Relaxed point defects in LiDyW2O8 (P2/c)

Each is one defect in a periodic cell, named by the atoms that it adds and removes. Nearby atoms may have rearranged, and its site needn't be the most stable one. Unless it was free, the lattice is the bulk crystal's, which may come from another functional.

O in place of one W atom (Dy8Li8O65W15, charge -4), loosely relaxed in r2SCAN:
96
Lattice="9.9677 -5.8356 -0.0502 -9.9677 -5.8356 0.0502 -0.7409 -5.8356 -9.9655" pbc="T T T"
W 5.513 -10.77 -9.852
W -4.494 -10.56 -9.802
W 0.477 -10.637 -9.78
O 2.321 -8.287 -9.162
O -0.138 -15.094 -9.046
O -5.275 -12.323 -9.048
O -0.526 -12.246 -8.955
O 2.379 -13.981 -8.897
O -2.707 -13.835 -8.893
O 4.366 -12.271 -8.877
O 1.892 -11.324 -8.768
O -2.98 -11.132 -8.844
O -2.708 -8.237 -8.813
O -0.643 -6.605 -8.833
O 6.891 -11.362 -8.738
O 4.858 -9.575 -8.654
O -5.2 -9.481 -8.574
O -0.15 -9.457 -8.624
O -7.744 -11.678 -8.535
Li 8.801 -10.704 -8.179
Li -1.928 -9.765 -7.737
Dy 0.677 -13.484 -7.588
Li 3.283 -10.406 -7.616
Dy 0.938 -7.471 -7.625
Li -6.85 -10.227 -7.541
Dy -4.242 -7.529 -7.493
Dy -4.342 -13.486 -7.43
O 1.686 -9.502 -6.486
O -8.362 -9.479 -6.331
O -3.361 -9.445 -6.31
O 6.417 -9.382 -6.188
O 4.372 -11.196 -6.124
O -0.583 -11.113 -6.146
O -0.817 -7.852 -6.08
O -0.587 -5.212 -6.106
O -0.928 -13.749 -6.049
O 1.819 -12.314 -6.011
O -5.554 -11.12 -6.039
O -5.932 -8.02 -6.048
O 3.952 -7.902 -6.026
O -3.169 -12.287 -5.901
O -3.165 -6.426 -5.89
O 1.773 -6.428 -5.808
W 0.947 -10.588 -5.295
W -4.037 -10.588 -5.133
W 5.791 -10.591 -5.066
W 0.913 -4.719 -5.14
W -1.577 -6.819 -4.853
W -1.576 -12.669 -4.773
W -6.578 -6.902 -4.81
W 3.386 -6.819 -4.702
O 2.483 -11.037 -4.102
O 0.354 -9.422 -4.066
O -2.434 -10.974 -4.018
O -2.575 -5.151 -3.988
O 2.52 -5.103 -3.981
O -0.07 -12.101 -3.865
O -4.664 -9.487 -3.869
O -5.068 -6.427 -3.858
O 0.277 -3.567 -3.92
O 5.016 -9.616 -3.79
O 4.928 -6.338 -3.83
O -0.159 -6.165 -3.79
O -2.226 -7.977 -3.677
O -7.3 -7.993 -3.609
O 7.698 -7.976 -3.644
O 2.664 -7.95 -3.54
Dy -1.355 -4.082 -2.5
Dy -1.095 -9.818 -2.424
Li 1.03 -7.354 -2.399
Li -3.946 -7.268 -2.416
Dy 3.701 -3.826 -2.409
Dy 3.205 -9.988 -2.285
Li 6.075 -7.654 -2.302
Li -9.051 -7.039 -2.244
O 1.201 -9.447 -1.477
O -0.685 -7.831 -1.406
O 4.342 -8.077 -1.342
O -5.397 -7.932 -1.295
O -7.52 -6.262 -1.272
O -0.517 -2.347 -1.273
O -0.697 -11.398 -1.109
O -2.969 -9.732 -1.074
O -2.782 -6.243 -1.141
O 1.897 -3.817 -1.135
O -3.109 -3.645 -1.127
O 2.13 -6.464 -1.029
O 6.947 -6.639 -0.858
O 4.595 -5.26 -0.939
O -0.347 -5.177 -0.909
O -5.324 -5.105 -0.868
O 1.398 -9.96 -0.059
W 3.671 -6.95 -0.141
W -1.343 -6.82 -0.11
W -1.236 -1.179 -0.099
W -6.302 -6.816 -0.031

O in place of one W atom (Dy8Li8O65W15, charge -6), loosely relaxed in r2SCAN:
96
Lattice="9.9677 -5.8356 -0.0502 -9.9677 -5.8356 0.0502 -0.7409 -5.8356 -9.9655" pbc="T T T"
W 5.507 -10.81 -9.989
W 0.527 -10.558 -9.86
W -4.511 -10.527 -9.736
O -3.008 -13.71 -9.509
O -0.51 -12.207 -9.077
O 2.433 -8.276 -9.087
O 4.313 -12.364 -8.962
O -5.205 -12.319 -9.019
O 2.036 -13.934 -8.935
O 1.983 -11.191 -8.9
O -2.935 -11.089 -8.906
O -0.772 -14.978 -8.77
O 6.831 -11.454 -8.754
O -2.724 -8.261 -8.805
O -0.66 -6.596 -8.774
O 4.946 -9.624 -8.718
O -0.12 -9.427 -8.658
O -7.742 -11.642 -8.578
O -5.271 -9.497 -8.499
Li 8.58 -10.725 -7.935
Li 3.319 -10.21 -7.714
Li -1.884 -9.674 -7.749
O -1.676 -14.593 -7.632
Dy -3.932 -13.677 -7.557
Dy 0.959 -7.458 -7.641
Dy 0.302 -13.598 -7.456
Dy -4.262 -7.5 -7.517
Li -6.819 -10.31 -7.406
O 1.763 -9.564 -6.602
O -3.327 -9.46 -6.341
O -0.483 -11.357 -6.241
O 4.46 -11.309 -6.188
O -8.412 -9.534 -6.243
O -0.855 -8.006 -6.229
O 4.205 -7.901 -6.182
O 1.862 -12.419 -6.088
O 6.424 -9.471 -6.129
O -5.907 -8.122 -6.097
O -0.492 -5.384 -6.106
O -5.497 -11.108 -6.038
O -3.038 -12.327 -5.879
O -3.092 -6.503 -5.933
O 1.936 -6.481 -5.897
O -0.694 -13.859 -5.488
W 1.012 -10.649 -5.408
W -3.968 -10.587 -5.132
W 0.969 -4.851 -5.054
W 5.867 -10.737 -5.05
W -6.569 -6.972 -4.906
W -1.466 -6.951 -4.926
W 3.564 -6.871 -4.863
W -1.56 -12.627 -4.589
O 0.276 -9.427 -4.375
O 2.516 -11.06 -4.219
O -2.424 -5.243 -4.061
O -2.387 -10.872 -4.017
O 0.054 -6.489 -3.959
O 2.614 -5.183 -4.008
O -4.651 -9.483 -3.906
O -5.049 -6.51 -3.904
O 5.054 -6.362 -3.886
O 0.23 -3.87 -3.769
O -0.073 -11.934 -3.703
O 5.167 -9.743 -3.742
O -7.281 -8.052 -3.695
O -2.178 -8.029 -3.71
O 2.877 -8.043 -3.733
O 7.61 -7.862 -3.45
Li 1.244 -7.561 -2.482
Dy 3.71 -3.812 -2.451
Dy -0.801 -9.785 -2.428
Li -3.881 -7.238 -2.424
Dy -1.604 -4.008 -2.411
Dy 3.194 -10.024 -2.339
Li 5.954 -7.58 -2.292
Li -9.209 -6.704 -1.964
O 1.282 -9.459 -1.932
O -0.541 -7.697 -1.594
O -2.65 -5.947 -1.377
O 4.235 -8.091 -1.312
O -5.331 -7.948 -1.292
O -7.468 -6.315 -1.253
O -0.556 -2.319 -1.226
O -2.874 -9.805 -1.146
O 2.131 -6.353 -1.126
O 1.966 -3.655 -1.135
O -0.624 -11.399 -1.048
O 4.62 -5.265 -1.018
O -0.271 -5.021 -1.029
O -3.264 -3.49 -1.022
O 6.961 -6.64 -0.904
O -5.304 -5.122 -0.837
W -1.249 -6.698 -0.334
W 3.552 -6.973 -0.099
W -6.224 -6.818 -0.011
W -1.246 -1.15 -0.039

O in place of one W atom (Dy8Li8O65W15, charge +3, atomic moments summing to 0.9 μB), loosely relaxed in r2SCAN:
96
Lattice="9.9677 -5.8356 -0.0502 -9.9677 -5.8356 0.0502 -0.7409 -5.8356 -9.9655" pbc="T T T"
W 0.447 -10.67 -9.807
W 5.35 -10.629 -9.784
W -4.345 -10.511 -9.771
O 2.058 -15.356 -9.676
O 0.485 -15.934 -9.52
O 2.108 -14.124 -9.086
O -5.375 -12.146 -9.081
O -0.496 -12.364 -9.024
O 4.351 -12.309 -9.006
O -2.783 -13.851 -8.945
O 2.384 -7.803 -8.943
O 1.893 -11.506 -8.83
O 6.756 -11.272 -8.83
O -2.915 -11.136 -8.819
O -0.18 -15.245 -8.733
O -8.067 -12.211 -8.718
O 4.621 -9.479 -8.661
O -2.3 -7.929 -8.745
O -1.159 -6.968 -8.653
O -5.06 -9.36 -8.61
O -0.131 -9.584 -8.54
Dy -4.254 -7.47 -7.47
Dy -4.435 -13.365 -7.446
Dy 0.647 -13.291 -7.392
Li 7.939 -10.505 -7.382
Li 3.157 -10.411 -7.415
Li -1.767 -10.229 -7.418
Dy 0.653 -7.71 -7.38
Li -6.474 -9.795 -7.079
O -8.385 -9.494 -6.445
O 1.595 -9.523 -6.365
O 6.46 -9.433 -6.358
O -3.391 -9.464 -6.349
O -0.505 -11.278 -6.202
O 4.446 -11.281 -6.196
O -0.578 -5.38 -6.166
O -0.993 -13.906 -6.103
O -5.524 -11.236 -6.127
O -5.92 -8.083 -6.087
O -3.134 -12.301 -5.977
O 1.925 -12.265 -6.017
O 3.958 -8.032 -6.021
O -3.083 -6.365 -5.981
O -0.942 -8.057 -5.902
O 1.77 -6.498 -5.883
W 0.917 -4.756 -5.256
W 0.922 -10.653 -5.158
W -4.042 -10.623 -5.175
W 5.837 -10.569 -5.149
W -1.587 -12.761 -4.853
W -6.506 -6.903 -4.849
W 3.364 -6.896 -4.778
W -1.614 -6.838 -4.795
O -2.456 -11.039 -4.076
O 2.534 -11.039 -4.13
O 2.49 -5.14 -4.107
O -0.05 -12.223 -3.955
O -2.578 -5.131 -4.031
O 0.304 -3.62 -4.017
O 0.302 -9.57 -3.873
O -4.692 -9.531 -3.914
O 5.085 -9.531 -3.899
O -5.023 -6.382 -3.896
O 4.879 -6.365 -3.877
O -0.183 -6.193 -3.807
O 7.665 -8.026 -3.709
O -7.288 -7.951 -3.633
O 2.61 -7.969 -3.557
O -2.354 -7.911 -3.576
Li 6.002 -7.527 -2.654
Li 0.945 -7.199 -2.612
Dy -1.333 -4.073 -2.568
Dy 3.548 -3.914 -2.618
Dy 3.404 -9.863 -2.491
Dy -1.478 -9.763 -2.535
Li -8.866 -7.179 -2.548
Li -3.879 -7.189 -2.492
O -0.491 -2.138 -1.505
O 4.318 -8.04 -1.357
O -5.533 -7.948 -1.361
O -7.458 -5.951 -1.396
O -0.518 -8.017 -1.349
O 2.125 -6.386 -1.207
O 6.965 -6.557 -1.142
O -2.701 -6.251 -1.145
O 4.535 -5.219 -1.051
O -5.135 -5.074 -1.065
O -0.56 -11.131 -0.994
O -3.157 -9.626 -1.042
O 2.006 -3.725 -0.961
O -2.907 -3.56 -1.018
O -0.32 -5.169 -0.931
W 8.637 -6.811 -0.521
W -6.136 -6.609 -0.361
W 3.674 -6.751 -0.337
W -1.291 -6.924 -0.156

O in place of one W atom (Dy8Li8O65W15, charge +1, atomic moments summing to 0.9 μB), loosely relaxed in r2SCAN:
96
Lattice="9.9677 -5.8356 -0.0502 -9.9677 -5.8356 0.0502 -0.7409 -5.8356 -9.9655" pbc="T T T"
W 0.537 -10.647 -9.818
W 5.353 -10.624 -9.802
W -4.348 -10.496 -9.77
O 0.617 -15.892 -9.722
O -5.331 -12.13 -9.079
O -0.482 -12.312 -9.013
O 4.464 -12.297 -8.986
O -2.792 -13.779 -8.928
O 6.813 -11.282 -8.876
O -0.148 -15.262 -8.792
O 2.417 -13.956 -8.84
O 1.934 -11.334 -8.767
O -2.876 -11.055 -8.848
O 2.542 -7.795 -8.821
O -8.062 -12.239 -8.748
O -2.271 -7.938 -8.719
O -0.115 -9.551 -8.574
O 4.67 -9.466 -8.637
O -5.019 -9.35 -8.586
O -1.121 -6.98 -8.641
Li 8.159 -10.344 -7.597
Dy 0.709 -13.401 -7.525
Li -1.733 -10.197 -7.458
Dy -4.217 -7.458 -7.457
Dy -4.466 -13.398 -7.436
Li 3.167 -10.432 -7.446
Dy 0.689 -7.751 -7.385
Li -6.524 -9.677 -7.146
O 1.617 -9.561 -6.365
O -8.368 -9.507 -6.364
O -3.363 -9.472 -6.349
O 6.452 -9.433 -6.34
O 4.429 -11.278 -6.183
O -0.557 -11.231 -6.177
O -0.982 -13.886 -6.138
O -5.554 -11.191 -6.107
O -5.894 -8.075 -6.09
O -0.618 -5.318 -6.099
O -3.175 -12.312 -5.973
O 1.872 -12.347 -5.988
O 3.942 -8.005 -5.982
O -0.906 -8.01 -5.897
O 1.741 -6.485 -5.857
O -3.1 -6.386 -5.934
W 0.916 -10.709 -5.181
W -4.049 -10.616 -5.178
W 0.887 -4.738 -5.188
W 5.816 -10.572 -5.137
W -1.601 -12.783 -4.873
W -6.516 -6.944 -4.817
W -1.611 -6.816 -4.778
W 3.329 -6.878 -4.739
O -2.467 -11.051 -4.075
O 2.529 -11.097 -4.118
O -0.071 -12.261 -3.959
O 2.449 -5.153 -4.036
O -2.597 -5.136 -4.002
O 0.284 -3.584 -3.953
O 0.332 -9.615 -3.881
O 5.039 -9.558 -3.892
O -4.67 -9.513 -3.91
O -5.027 -6.415 -3.886
O 4.829 -6.315 -3.826
O -0.188 -6.181 -3.761
O 7.645 -8.051 -3.735
O -7.231 -8.051 -3.624
O -2.338 -7.92 -3.577
O 2.581 -7.959 -3.533
Li 5.937 -7.582 -2.588
Li -8.917 -7.449 -2.635
Dy -1.443 -9.777 -2.548
Li -3.854 -7.214 -2.495
Dy -1.365 -4.095 -2.525
Dy 3.644 -4.052 -2.542
Dy 3.28 -9.887 -2.432
Li 0.981 -7.16 -2.436
O -0.528 -2.167 -1.468
O 4.365 -8.064 -1.361
O -0.615 -7.97 -1.375
O -7.459 -6.124 -1.427
O -5.459 -7.988 -1.33
O 6.98 -6.576 -1.157
O -3.136 -9.639 -1.077
O 2.188 -6.378 -1.075
O -2.698 -6.186 -1.147
O -2.978 -3.541 -1.054
O -0.554 -11.15 -1.026
O -0.257 -5.18 -0.962
O -5.217 -5.065 -1.011
O 2.029 -3.663 -0.995
O 4.558 -5.241 -0.927
O 1.704 -9.248 -0.799
W 8.633 -6.793 -0.501
W -6.123 -6.656 -0.369
W 3.685 -6.966 -0.14
W -1.274 -6.865 -0.144

O in place of one W atom (Dy8Li8O65W15, charge +5, atomic moments summing to 2.6 μB), loosely relaxed in r2SCAN:
96
Lattice="9.9677 -5.8356 -0.0502 -9.9677 -5.8356 0.0502 -0.7409 -5.8356 -9.9655" pbc="T T T"
W 0.481 -10.623 -9.789
W 5.372 -10.586 -9.804
O 2.05 -15.344 -9.688
W -4.342 -10.478 -9.748
O 0.5 -15.962 -9.492
O 2.056 -14.095 -9.134
O -5.447 -12.117 -9.051
O -2.776 -13.791 -8.969
O -0.476 -12.329 -9.036
O 4.418 -12.309 -9.043
O 6.866 -11.329 -8.968
O 2.346 -7.848 -8.966
O -0.19 -15.251 -8.751
O -8.105 -12.416 -8.77
O 1.917 -11.5 -8.816
O -2.923 -11.078 -8.792
O -2.213 -7.89 -8.725
O -1.123 -7.099 -8.668
O 4.667 -9.476 -8.635
O -5.111 -9.37 -8.582
O -0.136 -9.582 -8.499
Dy -4.401 -13.346 -7.426
Dy 0.625 -13.293 -7.379
Li 3.161 -10.474 -7.379
Dy -4.384 -7.501 -7.36
Li 7.925 -10.447 -7.335
Li -1.774 -10.304 -7.326
Dy 0.648 -7.817 -7.17
Li -6.502 -9.841 -7.028
O -8.433 -9.495 -6.447
O 6.423 -9.442 -6.364
O 1.628 -9.59 -6.311
O -3.428 -9.453 -6.327
O 4.457 -11.371 -6.217
O -0.484 -11.33 -6.196
O -0.554 -5.477 -6.225
O -1.023 -13.947 -6.105
O -5.51 -11.268 -6.121
O -3.113 -12.288 -5.983
O 1.934 -12.315 -5.99
O -5.978 -8.164 -6.033
O 3.96 -8.05 -6.046
O 1.837 -6.464 -5.959
O -3.064 -6.349 -6.042
O -1.02 -8.148 -5.879
W 0.897 -4.767 -5.255
W 5.814 -10.591 -5.159
W 0.925 -10.732 -5.112
W -4.041 -10.628 -5.144
W -1.594 -12.793 -4.854
W -6.526 -6.954 -4.791
W 3.39 -6.895 -4.81
W -1.63 -6.831 -4.822
O 2.54 -11.103 -4.081
O -2.435 -11.036 -4.091
O -2.582 -5.13 -4.06
O 2.472 -5.146 -4.135
O -0.043 -12.28 -3.958
O 0.239 -3.668 -4.016
O -4.709 -9.562 -3.875
O 5.037 -9.57 -3.914
O -5.009 -6.426 -3.914
O 4.886 -6.372 -3.88
O -0.166 -6.243 -3.869
O 0.329 -9.62 -3.843
O 7.637 -8.039 -3.706
O -7.31 -7.988 -3.57
O -2.397 -7.858 -3.581
O 2.596 -7.947 -3.589
Li 5.964 -7.542 -2.698
Dy -1.516 -9.673 -2.596
Li 0.983 -7.123 -2.602
Dy 3.507 -3.978 -2.603
Dy 3.338 -9.803 -2.504
Li -8.897 -7.236 -2.529
Li -3.832 -7.116 -2.506
Dy -1.408 -4.051 -2.533
O -0.511 -7.956 -1.371
O 4.298 -8.016 -1.356
O -5.454 -7.908 -1.437
O -0.544 -2.097 -1.442
O 6.974 -6.455 -1.331
O 2.206 -6.238 -1.254
O -7.471 -5.961 -1.349
O -0.527 -11.067 -1.1
O -2.664 -6.14 -1.147
O -5.096 -5.071 -1.15
O -3.134 -9.55 -1.015
O 4.581 -5.174 -1.018
O -0.264 -5.1 -0.939
O 2.072 -3.606 -0.855
O -2.922 -3.461 -0.933
W 8.576 -6.657 -0.601
W -6.034 -6.566 -0.469
W 3.688 -6.729 -0.314
W -1.256 -6.871 -0.166

O in place of one W atom (Dy8Li8O65W15, charge -1, atomic moments summing to 0.8 μB), loosely relaxed in r2SCAN:
96
Lattice="9.9677 -5.8356 -0.0502 -9.9677 -5.8356 0.0502 -0.7409 -5.8356 -9.9655" pbc="T T T"
O 0.503 -15.919 -9.908
W -4.434 -10.656 -9.774
W 0.481 -10.693 -9.786
W 5.46 -10.731 -9.814
O 2.324 -8.156 -9.084
O -5.377 -12.369 -9.005
O -0.479 -12.347 -8.977
O 4.469 -12.342 -8.976
O -0.08 -15.26 -8.91
O -2.627 -13.983 -8.913
O 2.431 -13.998 -8.868
O -0.647 -6.497 -8.879
O 1.914 -11.357 -8.762
O 6.859 -11.389 -8.769
O -2.987 -11.312 -8.782
O -2.655 -8.254 -8.827
O -7.75 -11.483 -8.576
O 4.809 -9.551 -8.647
O -5.12 -9.522 -8.593
O -0.148 -9.506 -8.627
Li 8.559 -10.73 -7.954
Li -6.826 -9.965 -7.583
Li -1.882 -9.945 -7.633
Dy 0.811 -7.493 -7.609
Dy -4.246 -13.469 -7.461
Dy 0.79 -13.371 -7.514
Li 3.191 -10.241 -7.516
Dy -4.251 -7.568 -7.457
O -8.385 -9.469 -6.374
O 1.616 -9.447 -6.405
O -3.387 -9.467 -6.337
O 6.5 -9.416 -6.26
O -0.902 -13.705 -6.073
O -5.617 -11.118 -6.067
O 4.358 -11.126 -6.096
O -0.63 -11.047 -6.093
O -5.97 -7.943 -6.06
O -0.886 -7.883 -6.072
O -0.609 -5.261 -6.123
O 4.028 -7.93 -6.044
O -3.199 -12.285 -5.896
O 1.778 -12.242 -5.932
O 1.769 -6.462 -5.874
O -3.19 -6.427 -5.884
W -4.117 -10.58 -5.161
W 0.889 -10.534 -5.206
W 0.9 -4.725 -5.195
W 5.822 -10.56 -5.104
W -1.607 -12.669 -4.8
W -6.598 -6.86 -4.77
W 3.362 -6.861 -4.773
W -1.606 -6.827 -4.832
O -2.559 -11.009 -4.012
O 2.441 -11.011 -4.048
O -2.567 -5.168 -3.978
O 2.446 -5.155 -4.025
O 0.283 -3.567 -3.987
O -4.711 -9.434 -3.918
O 0.322 -9.396 -3.927
O -0.161 -12.034 -3.818
O 5.135 -9.505 -3.824
O -5.113 -6.324 -3.803
O 4.842 -6.268 -3.824
O -0.17 -6.181 -3.807
O -2.27 -7.984 -3.65
O 7.706 -8 -3.677
O -7.261 -8.012 -3.61
O 2.678 -7.989 -3.577
Dy -1.367 -9.866 -2.558
Li 0.999 -7.253 -2.552
Li 6.028 -7.499 -2.527
Li -3.923 -7.324 -2.511
Dy -1.295 -4.082 -2.531
Dy 3.639 -4.014 -2.52
Dy 3.442 -9.993 -2.391
Li -9.143 -6.842 -2.166
O 4.419 -8.085 -1.363
O -5.434 -8.026 -1.363
O -0.554 -8.033 -1.39
O -0.486 -2.299 -1.277
O -7.519 -6.225 -1.238
O -0.521 -11.295 -1.095
O -3.05 -9.699 -1.066
O 2.18 -6.474 -1.069
O -2.761 -6.43 -1.09
O -2.985 -3.767 -1.062
O 1.929 -3.834 -1.091
O 7.14 -6.553 -1.04
O 1.759 -9.289 -0.871
O -0.343 -5.262 -0.919
O 4.597 -5.278 -0.932
O -5.238 -5.197 -0.91
W 3.699 -6.984 -0.166
W -6.222 -6.909 -0.178
W -1.276 -6.971 -0.147
W -1.251 -1.224 -0.066

O in place of one W atom (Dy8Li8O65W15, charge -3, atomic moments summing to 0.9 μB), loosely relaxed in r2SCAN:
96
Lattice="9.9677 -5.8356 -0.0502 -9.9677 -5.8356 0.0502 -0.7409 -5.8356 -9.9655" pbc="T T T"
O 0.526 -15.891 -9.852
W 0.477 -10.666 -9.79
W 5.459 -10.748 -9.834
W -4.444 -10.602 -9.805
O 2.293 -8.264 -9.157
O -5.269 -12.35 -9.072
O -0.489 -12.321 -8.993
O -0.133 -15.213 -8.864
O 2.38 -13.975 -8.882
O -2.693 -13.887 -8.916
O 4.405 -12.306 -8.926
O -2.94 -11.187 -8.865
O -2.687 -8.191 -8.862
O 1.893 -11.335 -8.759
O 6.867 -11.327 -8.757
O -0.665 -6.537 -8.84
O -7.723 -11.653 -8.561
O 4.801 -9.573 -8.635
O -5.157 -9.51 -8.595
O -0.164 -9.485 -8.641
Li 8.618 -10.767 -7.954
Li -1.943 -9.778 -7.792
Li 3.198 -10.288 -7.561
Dy 0.9 -7.456 -7.649
Dy -4.339 -13.499 -7.455
Dy 0.751 -13.387 -7.528
Li -6.812 -10.243 -7.54
Dy -4.223 -7.545 -7.506
O -3.381 -9.469 -6.352
O 1.624 -9.464 -6.423
O -8.348 -9.474 -6.341
O 6.463 -9.393 -6.234
O -0.922 -13.776 -6.092
O -5.587 -11.15 -6.093
O 4.368 -11.151 -6.108
O -0.586 -11.121 -6.146
O -5.921 -7.973 -6.051
O -0.839 -7.854 -6.064
O -0.589 -5.222 -6.085
O 1.823 -12.266 -5.977
O 3.947 -7.939 -6.039
O -3.18 -12.305 -5.944
O -3.164 -6.41 -5.903
O 1.76 -6.446 -5.819
W -4.082 -10.612 -5.186
W 0.907 -10.569 -5.236
W 0.931 -4.716 -5.151
W 5.815 -10.569 -5.089
W -1.589 -12.702 -4.824
W -6.566 -6.87 -4.802
W -1.588 -6.812 -4.838
W 3.366 -6.86 -4.719
O -2.497 -11.021 -4.057
O 2.465 -11.014 -4.084
O -2.56 -5.138 -3.992
O 2.517 -5.127 -3.994
O -0.105 -12.125 -3.89
O -4.693 -9.514 -3.914
O 0.303 -9.465 -3.948
O 4.911 -6.358 -3.872
O 0.303 -3.564 -3.936
O 5.083 -9.552 -3.811
O -5.075 -6.362 -3.832
O -0.164 -6.172 -3.779
O -2.276 -7.961 -3.67
O 7.697 -8.002 -3.683
O -7.276 -7.983 -3.623
O 2.649 -7.976 -3.53
Dy -1.364 -9.872 -2.517
Li 0.983 -7.226 -2.49
Dy -1.315 -4.073 -2.51
Li 6.091 -7.632 -2.352
Li -3.979 -7.244 -2.405
Dy 3.679 -3.835 -2.425
Dy 3.352 -10.011 -2.342
Li -9.101 -6.919 -2.214
O 4.385 -8.082 -1.351
O -0.596 -7.999 -1.392
O -5.447 -7.94 -1.315
O -7.528 -6.191 -1.266
O -0.513 -2.285 -1.301
O -2.731 -6.332 -1.156
O -0.62 -11.305 -1.145
O -3.084 -9.679 -1.076
O 2.157 -6.46 -1.057
O 1.88 -3.828 -1.135
O -3.054 -3.688 -1.128
O 1.686 -9.244 -0.906
O 6.989 -6.566 -0.928
O 4.566 -5.262 -0.936
O -0.333 -5.242 -0.936
O -5.258 -5.144 -0.908
W 3.677 -6.967 -0.16
W -1.296 -6.914 -0.156
W -1.234 -1.111 -0.139
W -6.31 -6.808 -0.043

O in place of one W atom (Dy8Li8O65W15, charge -5, atomic moments summing to 0.8 μB), loosely relaxed in r2SCAN:
96
Lattice="9.9677 -5.8356 -0.0502 -9.9677 -5.8356 0.0502 -0.7409 -5.8356 -9.9655" pbc="T T T"
W 5.503 -10.719 -9.917
W 0.5 -10.595 -9.829
W -4.546 -10.489 -9.794
O 2.349 -8.249 -9.161
O -5.255 -12.278 -9.087
O -2.838 -13.685 -8.979
O -0.475 -12.282 -9.037
O 4.361 -12.272 -8.963
O 2.257 -13.892 -8.949
O 1.962 -11.207 -8.876
O -2.984 -11.029 -8.891
O 6.82 -11.39 -8.751
O -2.79 -8.229 -8.819
O -0.719 -6.645 -8.765
O 0.176 -15.506 -8.665
O 4.868 -9.528 -8.709
O -7.729 -11.639 -8.573
O -0.166 -9.46 -8.645
O -5.278 -9.457 -8.543
O -1 -15.08 -8.118
Li -1.954 -9.665 -7.792
Li 3.302 -10.291 -7.667
Dy 0.934 -7.465 -7.652
Li -1.508 -5.185 -7.734
Dy 0.566 -13.546 -7.507
Dy -4.294 -7.479 -7.496
Dy -4.358 -13.4 -7.409
Li -6.811 -10.302 -7.446
O 1.702 -9.548 -6.622
O -0.482 -11.358 -6.266
O -3.348 -9.462 -6.327
O 6.478 -9.393 -6.266
O -5.409 -11.295 -6.155
O 4.472 -11.267 -6.22
O -8.331 -9.506 -6.221
O -0.846 -7.931 -6.157
O 1.898 -12.386 -6.095
O -5.895 -8.092 -6.058
O 3.961 -8.037 -6.084
O -3.068 -6.433 -5.967
O -0.511 -5.317 -6.047
O -3.035 -12.343 -5.917
O 1.863 -6.459 -5.863
O -0.791 -13.906 -5.762
W 0.994 -10.644 -5.419
W -3.951 -10.633 -5.143
W 5.881 -10.626 -5.144
W 0.974 -4.8 -5.062
W -6.531 -6.919 -4.866
W -1.504 -6.899 -4.864
W 3.483 -6.87 -4.786
W -1.517 -12.692 -4.703
O 0.23 -9.465 -4.359
O 2.524 -11.016 -4.234
O -2.378 -10.936 -4.06
O -2.472 -5.179 -4.058
O 2.635 -5.157 -4.009
O 5.117 -9.656 -3.87
O -4.712 -9.577 -3.931
O -5.01 -6.446 -3.923
O 5.044 -6.432 -3.917
O -0.034 -12.052 -3.804
O -0.021 -6.402 -3.849
O 0.28 -3.773 -3.779
O -7.268 -7.991 -3.666
O -2.235 -8.002 -3.682
O 2.764 -7.971 -3.622
O 7.688 -7.926 -3.541
Dy 3.141 -9.951 -2.355
Dy -0.843 -9.788 -2.415
Li 1.135 -7.513 -2.392
Li -3.879 -7.224 -2.442
Dy -1.511 -4.052 -2.429
Dy 3.672 -3.757 -2.422
Li 6.033 -7.582 -2.329
Li -9.246 -6.758 -2.014
O 1.228 -9.406 -1.917
O 4.306 -8.034 -1.378
O -0.71 -7.815 -1.372
O -5.368 -7.888 -1.326
O -7.548 -6.269 -1.274
O -2.736 -6.065 -1.248
O -0.575 -2.344 -1.234
O -0.597 -11.416 -1.066
O -2.871 -9.715 -1.08
O 2.133 -6.37 -1.112
O 1.889 -3.715 -1.147
O -3.229 -3.517 -1.109
O 4.621 -5.202 -1.012
O -0.33 -5.12 -0.952
O 6.962 -6.581 -0.919
O -5.364 -5.055 -0.86
W 3.639 -6.905 -0.174
W -1.348 -6.717 -0.151
W -6.302 -6.779 -0.057
W -1.288 -1.159 -0.083
